Relaxed point defects in SiO2 (P3221)

Each is one defect in a periodic cell, named by the atoms that it adds and removes. Nearby atoms may have rearranged, and its site needn't be the most stable one. Unless it was free, the lattice is the bulk crystal's, which may come from another functional.

Cr in place of one Si atom (CrO48Si23, atomic moments summing to 1.8 μB), loosely relaxed in r2SCAN:
72
Lattice="-4.9231 -8.527 0 -9.8461 0 0 0 0 -10.8369" pbc="T T T"
Si -13.452 -6.251 -10.834
Si -6.089 -1.994 -10.828
O -11.975 -5.994 -10.235
O -7.041 -6.008 -10.198
O -9.536 -1.811 -10.227
O -4.626 -1.754 -10.195
O -9.502 -6.732 -9.678
O -7.083 -2.51 -9.658
O -2.162 -2.511 -9.684
O -4.585 -6.744 -9.644
Si -10.981 -6.532 -9.077
Si -8.569 -2.352 -9.051
Si -6.051 -6.503 -9.013
Si -3.616 -2.254 -9.035
O -11.493 -7.975 -8.543
O -9.096 -3.757 -8.455
O -6.58 -7.89 -8.383
O -4.143 -3.629 -8.38
O -3.531 -1.133 -7.876
O -10.953 -5.477 -7.847
O -6.004 -5.381 -7.845
O -8.608 -1.298 -7.816
Cr -12.513 -8.525 -7.225
Si -7.513 -8.526 -7.225
Si -10.013 -4.311 -7.239
Si -5.093 -4.212 -7.209
O -8.454 -7.388 -6.579
O -13.531 -7.221 -6.639
O -10.929 -3.142 -6.606
O -6.035 -3.043 -6.607
O -9.069 -4.896 -6.064
O -1.663 -0.636 -6.064
O -4.181 -4.766 -5.987
O -6.576 -0.547 -5.903
Si -8.541 -6.273 -5.414
Si -3.649 -6.173 -5.398
Si -10.979 -2.024 -5.436
Si -6.063 -1.992 -5.374
O -12.009 -6.019 -4.792
O -7.088 -6.021 -4.764
O -9.514 -1.783 -4.802
O -4.584 -1.793 -4.77
O -9.551 -6.778 -4.258
O -2.123 -2.523 -4.254
O -4.614 -6.719 -4.224
O -7.056 -2.532 -4.218
Si -11.013 -6.535 -3.622
Si -6.084 -6.511 -3.597
Si -8.532 -2.276 -3.615
Si -3.58 -2.283 -3.604
O -11.544 -7.91 -2.971
O -6.583 -7.909 -2.971
O -9.074 -3.657 -2.987
O -4.122 -3.655 -2.952
O -10.939 -5.422 -2.451
O -8.485 -1.151 -2.451
O -6.027 -5.395 -2.43
O -3.521 -1.154 -2.448
Si -10.001 -4.274 -1.818
Si -5.08 -4.255 -1.795
Si -7.556 -0.001 -1.806
Si -2.594 -0.002 -1.806
O -13.407 -7.375 -1.16
O -8.442 -7.373 -1.168
O -10.949 -3.134 -1.183
O -6.017 -3.106 -1.163
O -9.043 -4.873 -0.661
O -4.154 -4.872 -0.624
O -6.623 -0.618 -0.639
O -1.664 -0.622 -0.639
Si -8.499 -6.245 -0.01
Si -11.006 -2.019 -0.015

Cr in place of one Si atom (CrO48Si23, charge -2, atomic moments summing to 3.4 μB), loosely relaxed in r2SCAN:
72
Lattice="-4.9231 -8.527 0 -9.8461 0 0 0 0 -10.8369" pbc="T T T"
Si -13.386 -6.261 -10.789
Si -6.101 -1.973 -10.741
O -9.474 -2.209 -10.516
O -11.883 -6.096 -10.25
O -6.981 -5.913 -10.215
O -4.606 -1.719 -10.179
O -2.163 -2.584 -9.76
O -9.383 -6.69 -9.651
O -4.541 -6.561 -9.563
O -7.09 -2.481 -9.583
Si -10.902 -6.709 -9.065
Si -8.651 -2.316 -9.104
Si -6.024 -6.367 -8.97
Si -3.576 -2.235 -9.048
O -11.279 -8.17 -8.648
O -6.547 -7.767 -8.38
O -9.062 -3.74 -8.401
O -4.125 -3.567 -8.332
O -9.028 -1.074 -8.236
O -10.914 -5.555 -7.887
O -3.393 -1.093 -7.939
O -6.065 -5.214 -7.833
Si -10.018 -4.371 -7.265
Cr -12.637 -8.522 -7.243
Si -7.41 -8.496 -7.237
Si -5.112 -4.089 -7.148
O -8.35 -7.388 -6.551
O -10.973 -3.229 -6.614
O -5.998 -2.871 -6.575
O -13.966 -7.309 -6.428
O -1.636 -0.685 -6.071
O -9.097 -4.935 -6.048
O -4.233 -4.711 -5.943
O -6.457 -0.302 -5.731
Si -10.978 -2.088 -5.467
Si -8.55 -6.3 -5.391
Si -3.782 -6.193 -5.39
Si -6.035 -1.764 -5.355
O -12.077 -6.056 -4.874
O -9.51 -1.871 -4.843
O -7.142 -5.987 -4.656
O -4.528 -1.746 -4.737
O -9.589 -6.87 -4.296
O -2.114 -2.567 -4.261
O -7.015 -2.44 -4.206
O -4.6 -6.489 -4.002
Si -11.083 -6.606 -3.737
Si -8.509 -2.272 -3.642
Si -3.565 -2.3 -3.595
Si -6.109 -6.437 -3.495
O -9.026 -3.662 -2.997
O -11.628 -7.898 -2.944
O -6.547 -7.89 -2.939
O -4.179 -3.634 -2.931
O -10.933 -5.453 -2.602
O -8.566 -1.138 -2.479
O -3.45 -1.182 -2.424
O -6.121 -5.353 -2.291
Si -10.02 -4.336 -1.913
Si -7.617 -0.024 -1.79
Si -2.522 -0.038 -1.781
Si -5.069 -4.254 -1.732
O -11.083 -3.26 -1.326
O -13.471 -7.452 -1.056
O -8.347 -7.426 -1.097
O -5.977 -3.138 -1.027
O -9.072 -4.948 -0.756
O -4.031 -4.897 -0.674
O -6.642 -0.672 -0.684
O -1.568 -0.71 -0.668
Si -11.003 -2.177 -0.125
Si -8.439 -6.227 -0.009

Cr in place of one Si atom (CrO48Si23, charge -1, atomic moments summing to 2.7 μB), loosely relaxed in r2SCAN:
72
Lattice="-4.9231 -8.527 0 -9.8461 0 0 0 0 -10.8369" pbc="T T T"
Si -8.499 -6.255 -10.814
Si -13.435 -6.231 -10.829
Si -6.112 -2.004 -10.824
O -9.512 -1.941 -10.298
O -11.951 -6 -10.247
O -4.65 -1.744 -10.19
O -7.057 -5.977 -10.144
O -9.507 -6.799 -9.688
O -7.087 -2.647 -9.712
O -2.176 -2.522 -9.721
O -4.584 -6.643 -9.625
Si -11.009 -6.664 -9.084
Si -8.575 -2.488 -9.084
Si -3.615 -2.233 -9.051
Si -6.037 -6.42 -8.965
O -11.564 -8.093 -8.662
O -9.141 -3.919 -8.546
O -4.127 -3.588 -8.35
O -6.524 -7.822 -8.335
O -8.633 -1.491 -7.864
O -3.481 -1.087 -7.929
O -10.957 -5.621 -7.826
O -6.011 -5.285 -7.809
Si -10.027 -4.42 -7.286
Si -7.456 -8.526 -7.224
Si -5.103 -4.105 -7.163
Cr -7.745 -0.001 -7.224
O -13.549 -7.029 -6.595
O -10.935 -3.238 -6.644
O -6.033 -2.903 -6.625
O -8.404 -7.436 -6.522
O -9.055 -4.938 -6.095
O -1.605 -0.704 -6.111
O -4.222 -4.608 -5.9
O -6.643 -0.433 -5.783
Si -10.96 -2.106 -5.486
Si -8.54 -6.293 -5.397
Si -3.651 -6.04 -5.369
Si -6.086 -1.862 -5.365
O -9.507 -1.886 -4.826
O -4.585 -1.73 -4.759
O -7.101 -6.004 -4.727
O -12.012 -5.88 -4.735
O -9.574 -6.784 -4.259
O -2.133 -2.552 -4.306
O -4.592 -6.593 -4.16
O -7.028 -2.53 -4.202
Si -11.036 -6.523 -3.624
Si -6.074 -6.466 -3.568
Si -8.512 -2.297 -3.621
Si -3.574 -2.272 -3.635
O -11.59 -7.882 -2.957
O -6.541 -7.886 -2.961
O -9.032 -3.671 -2.95
O -4.112 -3.645 -2.977
O -3.46 -1.153 -2.465
O -8.528 -1.133 -2.49
O -10.899 -5.456 -2.419
O -6.058 -5.359 -2.392
Si -9.985 -4.293 -1.803
Si -5.059 -4.233 -1.809
Si -7.598 -0.001 -1.806
Si -2.549 0.001 -1.806
O -10.986 -3.166 -1.225
O -5.974 -3.069 -1.195
O -13.45 -7.393 -1.125
O -8.385 -7.372 -1.149
O -4.11 -4.856 -0.66
O -6.672 -0.646 -0.651
O -9.041 -4.882 -0.632
O -1.62 -0.639 -0.648
Si -10.998 -2.061 -0.046

Cr in place of one Si atom (CrO108Si53, charge +1, atomic moments summing to 0.9 μB), relaxed in r2SCAN:
162
Lattice="7.3846 -4.2635 -10.8369 0 8.527 -10.8369 7.3846 4.2635 10.8369" pbc="T T T"
O 8.68 5.52 -17.493
O 5.72 3.645 -16.903
Si 6.232 2.257 -16.261
O 7.705 2.496 -15.633
O 7.679 6.027 -15.095
Si 8.679 1.993 -14.442
Si 6.21 6.267 -14.439
Si 11.161 6.255 -14.447
O 8.151 0.612 -13.81
O 5.698 4.882 -13.802
O 10.62 4.873 -13.821
O 8.752 3.118 -13.29
O 6.297 7.384 -13.28
O 11.21 7.383 -13.296
Si 7.21 0 -12.643
Si 4.761 4.261 -12.636
Si 9.688 4.264 -12.644
O 6.284 1.154 -12.006
O 3.825 5.41 -11.991
O 8.759 5.418 -12.011
O 8.148 -0.613 -11.474
O 10.626 3.648 -11.483
O 5.698 3.654 -11.469
O 3.231 7.918 -11.463
O 8.172 7.919 -11.48
O 13.081 7.91 -11.483
Si 8.678 -1.993 -10.843
Si 6.227 2.269 -10.835
Si 3.776 6.537 -10.839
Si 8.697 6.534 -10.841
Si 13.594 6.525 -10.847
O 7.692 2.505 -10.205
O 5.227 6.778 -10.189
O 10.159 6.766 -10.204
O 7.706 -2.497 -9.651
O 5.233 1.767 -9.663
O 10.153 1.759 -9.677
O 7.695 6.032 -9.675
O 12.615 6.023 -9.669
O 2.773 6.05 -9.647
Si 1.285 6.177 -9.076
Si 6.233 -2.256 -9.024
Si 3.769 1.997 -9.029
Si 8.693 2.008 -9.038
Si 6.238 6.266 -9.032
Si 11.151 6.263 -9.031
O 3.256 9.139 -8.466
O 8.165 0.623 -8.394
O 5.706 4.883 -8.397
O 10.629 4.878 -8.395
O 8.171 9.141 -8.394
O 13.108 9.146 -8.38
O 6.302 -1.141 -7.853
O 3.83 3.125 -7.867
O 8.756 3.12 -7.869
O 6.293 7.385 -7.864
O 11.224 7.382 -7.866
O 1.295 7.274 -7.794
Si 7.213 0.034 -7.234
Si 4.775 4.263 -7.236
Si 9.693 4.265 -7.228
Cr 2.274 8.528 -7.224
Si 7.241 8.527 -7.225
Si 12.156 8.528 -7.224
O 11.215 1.141 -6.584
O 6.281 1.179 -6.597
O 3.831 5.429 -6.604
O 8.762 5.416 -6.59
O 13.688 5.408 -6.598
O 6.294 9.671 -6.588
O 11.224 9.674 -6.584
O 3.242 -0.614 -6.053
O 0.778 3.641 -6.053
O 10.629 3.649 -6.063
O 8.168 7.912 -6.054
O 8.157 -0.554 -6.041
O 5.689 3.67 -6.044
O 3.253 7.916 -5.981
Si 3.767 -1.998 -5.418
Si 8.668 -1.911 -5.372
Si 1.309 2.256 -5.411
Si 6.225 2.282 -5.413
Si 11.152 2.268 -5.421
Si 3.805 6.461 -5.375
Si 8.707 6.53 -5.421
O 5.23 -1.758 -4.78
O 10.157 -1.786 -4.801
O 2.769 2.504 -4.772
O 7.689 2.511 -4.78
O 12.617 2.497 -4.786
O 5.254 6.743 -4.77
O 10.171 6.765 -4.787
O 10.151 1.761 -4.258
O 5.227 10.277 -4.261
O 5.231 1.768 -4.248
O 2.765 6.008 -4.243
O 7.718 6.021 -4.244
O 12.627 6.026 -4.249
O 10.159 10.288 -4.246
Si 3.77 1.998 -3.607
Si 8.692 2.005 -3.616
Si 13.612 1.995 -3.614
Si 6.266 6.247 -3.595
Si 11.16 6.26 -3.612
Si 8.697 10.52 -3.609
O 3.243 0.616 -2.965
O 8.17 0.611 -2.988
O 13.085 0.609 -2.98
O 5.715 4.868 -2.974
O 10.633 4.877 -2.975
O 8.174 9.136 -2.968
O 3.836 3.115 -2.438
O 8.76 3.115 -2.444
O 13.668 3.111 -2.445
O 6.309 7.372 -2.438
O 11.217 7.378 -2.445
O 8.758 11.638 -2.44
Si 2.302 0.001 -1.806
Si 7.24 0.004 -1.811
Si 12.146 0.005 -1.813
Si 4.774 4.264 -1.806
Si 9.698 4.264 -1.806
Si 7.24 8.524 -1.801
O 1.366 1.147 -1.161
O 6.309 1.158 -1.176
O 11.219 1.153 -1.17
O 3.836 5.413 -1.175
O 8.761 5.413 -1.168
O 6.299 9.673 -1.17
O 5.712 3.659 -0.635
O 10.631 3.651 -0.636
O 8.166 7.916 -0.623
Si 6.266 2.28 -0.017
Si 11.161 2.268 0
Si 3.77 6.529 -0.005
Si 8.692 6.523 0.004
O 2.765 2.518 0.63
O 7.718 2.505 0.631
O 12.629 2.499 0.636
O 5.231 6.759 0.635
O 10.151 6.766 0.645
O 7.68 11.028 0.646
O 5.254 1.782 1.157
O 10.172 1.761 1.175
O 7.69 6.016 1.169
Si 8.708 1.997 1.808
Si 3.805 2.067 1.763
Si 6.225 6.246 1.8
O 5.692 4.859 2.433
O 8.16 9.083 2.431
O 10.632 4.879 2.452
O 3.831 3.101 2.99
O 8.762 3.113 2.975
O 6.28 7.351 2.983
Si 4.775 4.266 3.623
Si 9.694 4.263 3.615
Si 7.213 8.495 3.621
O 8.756 5.409 4.255
O 5.703 3.645 4.786
Si 6.238 2.261 5.419
O 7.695 2.494 6.061
O 7.692 6.022 6.592

Al in place of one Si atom (AlO48Si23, charge +2, atomic moments summing to 2.6 μB), loosely relaxed in r2SCAN:
72
Lattice="-4.9231 -8.527 0 -9.8461 0 0 0 0 -10.8369" pbc="T T T"
Si -13.455 -6.254 -10.836
O -11.962 -6.035 -10.244
O -7.004 -6.007 -10.208
O -9.534 -1.844 -10.235
O -4.635 -1.725 -10.171
O -9.472 -6.691 -9.657
O -7.075 -2.568 -9.694
O -2.172 -2.517 -9.692
O -4.56 -6.746 -9.625
Si -10.956 -6.511 -9.073
Si -8.548 -2.371 -9.066
Si -6.039 -6.514 -9.012
Si -3.617 -2.247 -9.026
O -11.491 -7.914 -8.474
O -6.571 -7.907 -8.398
O -9.073 -3.76 -8.429
O -4.153 -3.628 -8.39
O -10.972 -5.432 -7.86
O -8.563 -1.271 -7.893
O -3.521 -1.139 -7.857
O -5.998 -5.403 -7.833
Al -12.536 -8.521 -7.223
Si -7.504 -8.516 -7.229
Si -10.025 -4.285 -7.221
Si -5.089 -4.223 -7.221
O -8.441 -7.359 -6.605
O -13.503 -7.249 -6.564
O -10.925 -3.094 -6.621
O -6.034 -3.069 -6.592
O -9.108 -4.888 -6.041
O -4.155 -4.763 -6.006
O -6.569 -0.58 -5.968
O -1.663 -0.601 -6.047
Si -8.555 -6.271 -5.42
Si -3.644 -6.16 -5.382
Si -10.976 -1.993 -5.432
Si -6.036 -1.989 -5.382
O -9.504 -1.758 -4.809
O -4.563 -1.799 -4.774
O -12.022 -5.979 -4.742
O -7.118 -5.989 -4.746
O -9.577 -6.819 -4.29
O -4.639 -6.703 -4.225
O -7.056 -2.475 -4.225
O -2.102 -2.513 -4.247
Si -11.016 -6.559 -3.608
Si -6.118 -6.502 -3.589
Si -8.542 -2.264 -3.613
Si -3.563 -2.289 -3.603
O -11.57 -7.936 -2.984
O -6.612 -7.9 -2.976
O -9.067 -3.664 -3.013
O -4.09 -3.68 -2.971
O -10.886 -5.469 -2.422
O -6.005 -5.388 -2.424
O -8.503 -1.166 -2.428
O -3.524 -1.173 -2.432
Si -9.964 -4.291 -1.826
Si -5.047 -4.248 -1.798
Si -7.572 -0.007 -1.798
Si -2.599 -0.012 -1.804
O -13.422 -7.373 -1.165
O -10.92 -3.164 -1.173
O -5.969 -3.069 -1.195
O -8.444 -7.39 -1.143
O -8.986 -4.864 -0.671
O -1.647 -0.636 -0.655
O -4.136 -4.862 -0.614
O -6.646 -0.607 -0.614
Si -8.468 -6.242 -0.003
Si -11.018 -2.033 -0.023
Si -6.08 -1.985 -0.001

Al in place of one Si atom (AlO108Si53, charge -1), relaxed in r2SCAN:
162
Lattice="7.3846 -4.2635 -10.8369 0 8.527 -10.8369 7.3846 4.2635 10.8369" pbc="T T T"
O 8.611 5.546 -17.444
O 5.708 3.625 -16.901
Si 6.254 2.241 -16.28
O 7.703 2.468 -15.621
O 7.693 6.111 -15.021
Si 8.71 1.984 -14.453
Si 11.115 6.288 -14.47
Si 6.22 6.299 -14.42
O 8.152 0.616 -13.801
O 5.708 4.905 -13.79
O 10.608 4.912 -13.8
O 8.753 3.115 -13.294
O 6.235 7.42 -13.252
O 11.2 7.4 -13.292
Si 9.679 4.268 -12.653
Si 7.213 0 -12.644
Si 4.769 4.269 -12.641
O 6.272 1.141 -11.997
O 3.816 5.392 -11.994
O 8.736 5.398 -11.991
O 8.149 -0.617 -11.484
O 5.703 3.647 -11.478
O 10.616 3.649 -11.487
O 3.221 7.88 -11.486
O 8.143 7.906 -11.473
O 13.091 7.885 -11.496
Si 6.216 2.262 -10.835
Si 11.145 2.268 -10.848
Si 3.73 6.505 -10.816
Si 8.666 6.522 -10.833
O 7.679 2.485 -10.196
O 5.197 6.744 -10.187
O 10.124 6.767 -10.189
O 7.702 -2.471 -9.667
O 5.21 1.777 -9.668
O 10.142 1.761 -9.684
O 2.733 5.974 -9.67
O 7.663 6.015 -9.673
O 12.593 6.014 -9.695
Si 6.253 -2.242 -9.006
Si 3.756 2.016 -9.015
Si 8.687 1.993 -9.032
Si 1.258 6.205 -9.028
Si 6.205 6.258 -9.024
Si 11.146 6.27 -9.039
O 3.216 9.107 -8.513
O 8.17 0.621 -8.368
O 5.694 4.879 -8.367
O 10.625 4.889 -8.389
O 8.17 9.148 -8.385
O 13.093 9.165 -8.384
O 8.754 3.126 -7.88
O 6.301 7.383 -7.871
O 11.229 7.393 -7.882
O 6.3 -1.124 -7.84
O 3.825 3.125 -7.844
O 1.226 7.244 -7.84
Si 7.218 0.035 -7.195
Si 4.74 4.291 -7.198
Si 9.69 4.264 -7.231
Al 2.211 8.527 -7.224
Si 7.228 8.526 -7.224
Si 12.172 8.527 -7.224
O 11.21 1.138 -6.605
O 6.259 1.207 -6.627
O 3.802 5.431 -6.574
O 8.756 5.406 -6.585
O 13.685 5.388 -6.611
O 6.301 9.67 -6.578
O 11.229 9.66 -6.566
O 3.242 -0.626 -6.061
O 0.784 3.64 -6.084
O 10.622 3.636 -6.07
O 8.166 7.903 -6.06
O 8.106 -0.498 -5.96
O 5.675 3.678 -6.026
O 3.219 7.946 -5.937
Si 3.763 -2.006 -5.41
Si 8.644 -1.941 -5.421
Si 11.14 2.247 -5.435
Si 1.302 2.269 -5.418
Si 6.205 2.283 -5.421
Si 8.697 6.523 -5.418
Si 3.746 6.563 -5.401
O 5.211 -1.751 -4.755
O 10.119 -1.709 -4.779
O 2.757 2.503 -4.765
O 7.667 2.502 -4.775
O 12.594 2.487 -4.781
O 5.246 6.712 -4.792
O 10.164 6.756 -4.791
O 5.213 1.75 -4.26
O 10.13 1.753 -4.273
O 12.624 6.002 -4.279
O 5.199 10.313 -4.261
O 10.125 10.289 -4.259
O 2.795 5.972 -4.208
O 7.714 6.01 -4.243
Si 3.76 1.995 -3.603
Si 8.677 1.997 -3.618
Si 13.6 2.002 -3.615
Si 6.237 6.23 -3.627
Si 11.173 6.256 -3.628
Si 8.666 10.532 -3.617
O 3.231 0.613 -2.964
O 8.151 0.626 -2.955
O 13.089 0.617 -2.972
O 5.726 4.847 -2.975
O 10.639 4.884 -2.97
O 8.141 9.147 -2.979
O 8.769 3.123 -2.459
O 13.655 3.124 -2.453
O 6.296 7.347 -2.458
O 11.242 7.38 -2.469
O 8.734 11.655 -2.46
O 3.844 3.108 -2.435
Si 2.292 -0.005 -1.798
Si 7.207 0.018 -1.791
Si 12.154 -0.005 -1.808
Si 4.778 4.262 -1.805
Si 9.702 4.264 -1.806
Si 7.207 8.51 -1.822
O 1.366 1.149 -1.159
O 6.295 1.179 -1.153
O 3.843 5.417 -1.178
O 8.77 5.406 -1.153
O 6.236 9.634 -1.197
O 11.243 1.15 -1.146
O 8.151 7.903 -0.658
O 10.637 3.644 -0.642
O 5.722 3.678 -0.633
Si 1.323 2.278 0.002
Si 6.234 2.294 0.017
Si 11.172 2.271 0.016
Si 8.677 6.532 0.006
Si 6.219 10.755 -0.028
O 7.711 2.512 0.635
O 2.793 2.553 0.594
O 5.213 6.776 0.644
O 7.691 10.944 0.574
O 12.623 2.524 0.667
O 10.13 6.776 0.662
O 5.242 1.811 1.18
O 10.163 1.768 1.177
O 7.667 6.025 1.163
Si 3.743 1.963 1.788
Si 8.697 2.001 1.808
Si 6.204 6.244 1.807
O 8.107 9.024 2.346
O 5.674 4.849 2.412
O 10.624 4.89 2.457
O 3.799 3.097 2.959
O 8.758 3.12 2.972
O 6.256 7.321 3.012
Si 4.738 4.236 3.584
Si 9.692 4.262 3.618
Si 7.217 8.491 3.581
O 8.755 5.4 4.268
O 5.693 3.647 4.752
Si 6.206 2.269 5.411
O 7.665 2.512 6.058
O 7.678 6.043 6.583

P in place of one O atom (O47PSi24, charge -1), loosely relaxed in r2SCAN:
72
Lattice="-4.9231 -8.527 0 -9.8461 0 0 0 0 -10.8369" pbc="T T T"
Si -13.474 -6.315 -10.826
Si -10.943 -1.977 -10.83
Si -6.066 -2.015 -10.815
O -6.96 -6.328 -10.468
O -11.97 -6.106 -10.273
O -4.606 -1.77 -10.177
O -9.512 -1.679 -10.151
O -9.489 -6.755 -9.714
O -7.088 -2.471 -9.654
O -2.135 -2.545 -9.734
O -4.574 -6.816 -9.624
Si -6.117 -6.672 -9.088
Si -10.959 -6.53 -9.088
Si -3.582 -2.33 -9.046
Si -8.524 -2.195 -8.978
O -6.641 -8.147 -8.554
O -4.078 -3.737 -8.454
O -11.451 -7.897 -8.385
O -9.143 -3.534 -8.348
O -10.953 -5.367 -7.972
O -3.511 -1.275 -7.83
O -8.403 -1.083 -7.808
P -6.686 -5.331 -7.584
Si -2.602 -0.064 -7.27
Si -12.423 -8.417 -7.197
Si -10.065 -4.245 -7.236
Si -5.047 -4.133 -7.189
O -8.532 -7.507 -6.597
O -13.357 -7.228 -6.646
O -11.019 -3.116 -6.592
O -5.693 -2.74 -6.619
O -1.648 -0.598 -6.065
O -9.256 -4.932 -6.023
O -4.037 -4.694 -6.007
O -6.614 -0.417 -5.947
Si -8.593 -6.315 -5.487
Si -3.652 -6.15 -5.441
Si -1.181 -2 -5.427
Si -6.002 -1.799 -5.377
O -9.556 -1.802 -4.793
O -12.077 -5.985 -4.701
O -7.254 -6.031 -4.638
O -4.628 -1.556 -4.575
O -4.719 -6.723 -4.361
O -9.63 -6.861 -4.346
O -7.059 -2.467 -4.339
O -2.182 -2.498 -4.261
Si -8.507 -2.273 -3.661
Si -11.013 -6.526 -3.623
Si -6.136 -6.542 -3.617
Si -3.612 -2.276 -3.557
O -6.58 -7.957 -2.965
O -8.974 -3.663 -2.998
O -4.172 -3.679 -2.986
O -11.537 -7.887 -2.934
O -10.861 -5.393 -2.47
O -8.449 -1.163 -2.485
O -6.008 -5.446 -2.434
O -3.454 -1.282 -2.307
Si -9.907 -4.267 -1.826
Si -5.077 -4.302 -1.794
Si -7.545 -0.018 -1.801
Si -2.586 -0.036 -1.788
O -8.571 -7.465 -1.261
O -13.446 -7.436 -1.161
O -10.791 -3.09 -1.164
O -5.995 -3.148 -1.134
O -8.966 -4.917 -0.683
O -4.127 -4.924 -0.644
O -6.601 -0.646 -0.648
O -1.623 -0.589 -0.618
Si -8.493 -6.345 -0.09

P in place of one O atom (O47PSi24, charge +1), loosely relaxed in r2SCAN:
72
Lattice="-4.9231 -8.527 0 -9.8461 0 0 0 0 -10.8369" pbc="T T T"
Si -3.723 -6.16 -10.767
Si -10.85 -2.162 -10.688
O -7.151 -6.175 -10.511
O -4.542 -1.66 -10.337
O -12.07 -6.005 -10.194
O -9.59 -6.859 -9.836
O -6.902 -2.602 -9.794
O -9.504 -2.11 -9.783
O -2.176 -2.645 -9.703
O -4.739 -6.393 -9.518
Si -6.312 -6.428 -9.173
Si -10.973 -6.467 -9.118
Si -3.614 -2.22 -9.14
Si -8.205 -2.361 -8.914
O -4.273 -3.54 -8.483
O -6.657 -7.794 -8.387
O -11.467 -7.734 -8.266
O -10.707 -5.192 -8.146
O -8.383 -3.875 -8.079
O -3.504 -1.116 -7.975
O -8.038 -1.286 -7.754
P -7.012 -5.005 -7.561
Si -7.581 -8.49 -7.251
Si -9.85 -4.289 -7.171
Si -5.131 -3.911 -7.18
Si -12.342 -8.451 -7.123
O -10.569 -2.911 -6.822
O -13.547 -7.502 -6.638
O -8.622 -7.485 -6.525
O -5.556 -2.614 -6.366
O -4.356 -5.01 -6.308
O -1.66 -0.559 -6.134
O -9.334 -5.023 -5.86
O -6.5 -0.282 -5.843
Si -3.794 -6.314 -5.543
Si -10.941 -1.943 -5.55
Si -8.74 -6.438 -5.291
Si -5.938 -1.629 -5.151
O -12.171 -6.023 -4.948
O -2.237 -2.659 -4.654
O -9.593 -1.656 -4.727
O -7.316 -6.229 -4.591
O -4.758 -6.745 -4.341
O -4.575 -1.392 -4.325
O -9.797 -6.909 -4.177
O -7.082 -2.289 -4.225
Si -11.262 -6.455 -3.678
Si -3.462 -2.356 -3.635
Si -8.566 -2.18 -3.589
Si -6.147 -6.59 -3.547
O -4.142 -3.752 -3.184
O -9.04 -3.63 -3.077
O -11.886 -7.707 -2.885
O -6.419 -7.993 -2.811
O -11.166 -5.17 -2.701
O -6.049 -5.395 -2.468
O -2.931 -1.61 -2.317
O -8.587 -1.154 -2.336
Si -10.002 -4.322 -1.982
Si -5.054 -4.248 -1.935
Si -12.657 -8.469 -1.698
Si -2.325 -0.263 -1.687
O -5.905 -2.993 -1.362
O -8.465 -7.867 -1.163
O -9.112 -5.299 -1.081
O -10.667 -3.211 -1.04
O -13.629 -7.449 -0.908
O -4.129 -4.824 -0.736
O -6.669 -0.563 -0.636
O -1.36 -0.703 -0.454
Si -8.615 -6.558 -0.25
Si -5.989 -1.94 -0.147

P in place of one O atom (O47PSi24, charge +3), loosely relaxed in r2SCAN:
72
Lattice="-4.9231 -8.527 0 -9.8461 0 0 0 0 -10.8369" pbc="T T T"
Si -11.029 -2.095 -10.617
O -7.165 -6.455 -10.534
O -4.655 -1.653 -10.195
O -4.723 -7.114 -9.956
O -12.205 -5.942 -9.973
Si -6.233 -7.604 -9.915
O -7.152 -2.337 -9.937
O -9.673 -6.787 -9.822
O -2.341 -2.752 -9.741
O -9.759 -1.798 -9.671
Si -3.777 -2.395 -9.069
Si -11.048 -6.532 -9.033
Si -8.372 -2.139 -8.958
O -6.661 -8.143 -8.487
O -4.509 -3.732 -8.492
O -11.475 -7.893 -8.312
O -8.612 -3.747 -8.332
O -10.733 -5.393 -7.887
P -7.395 -5.009 -7.922
O -3.526 -1.418 -7.807
O -8.135 -1.289 -7.641
Si -2.59 -0.241 -7.252
Si -9.808 -4.326 -7.211
Si -5.383 -4.048 -7.17
Si -12.301 -8.489 -7.06
O -8.439 -7.622 -6.573
O -13.411 -7.454 -6.557
O -8.44 -5.052 -6.455
O -10.527 -3.197 -6.43
O -5.739 -2.746 -6.362
O -4.791 -5.219 -6.27
O -1.564 -0.75 -6.132
O -6.375 -0.327 -5.85
Si -8.515 -6.492 -5.451
Si -3.887 -6.313 -5.474
Si -10.809 -2.001 -5.333
Si -5.85 -1.684 -5.15
O -12.379 -5.692 -4.851
O -9.903 -6.274 -4.756
O -9.395 -1.602 -4.71
O -7.27 -6.375 -4.505
O -4.404 -1.514 -4.446
O -2.003 -2.583 -4.251
O -4.732 -6.907 -4.243
O -6.91 -2.272 -4.099
Si -11.231 -6.18 -3.819
Si -3.41 -2.373 -3.485
Si -8.4 -2.082 -3.525
Si -6.084 -6.638 -3.436
O -11.506 -7.638 -3.166
O -4.062 -3.761 -2.995
O -8.922 -3.497 -2.956
O -6.416 -7.996 -2.618
O -10.997 -5.092 -2.645
O -6.03 -5.383 -2.434
O -8.399 -0.95 -2.382
O -3.133 -1.517 -2.122
Si -12.338 -8.282 -1.931
Si -9.939 -4.136 -1.895
Si -5.086 -4.225 -1.817
Si -2.58 -0.111 -1.653
O -8.705 -7.632 -1.311
O -13.23 -7.094 -1.319
O -5.94 -2.941 -1.324
O -10.685 -2.926 -1.086
O -9.096 -4.995 -0.808
O -6.444 -0.374 -0.78
O -4.314 -4.81 -0.506
Si -8.718 -6.429 -0.22
Si -6.036 -1.812 -0.181
O -1.662 -0.456 -0.182
Si -3.68 -6.209 -0.017
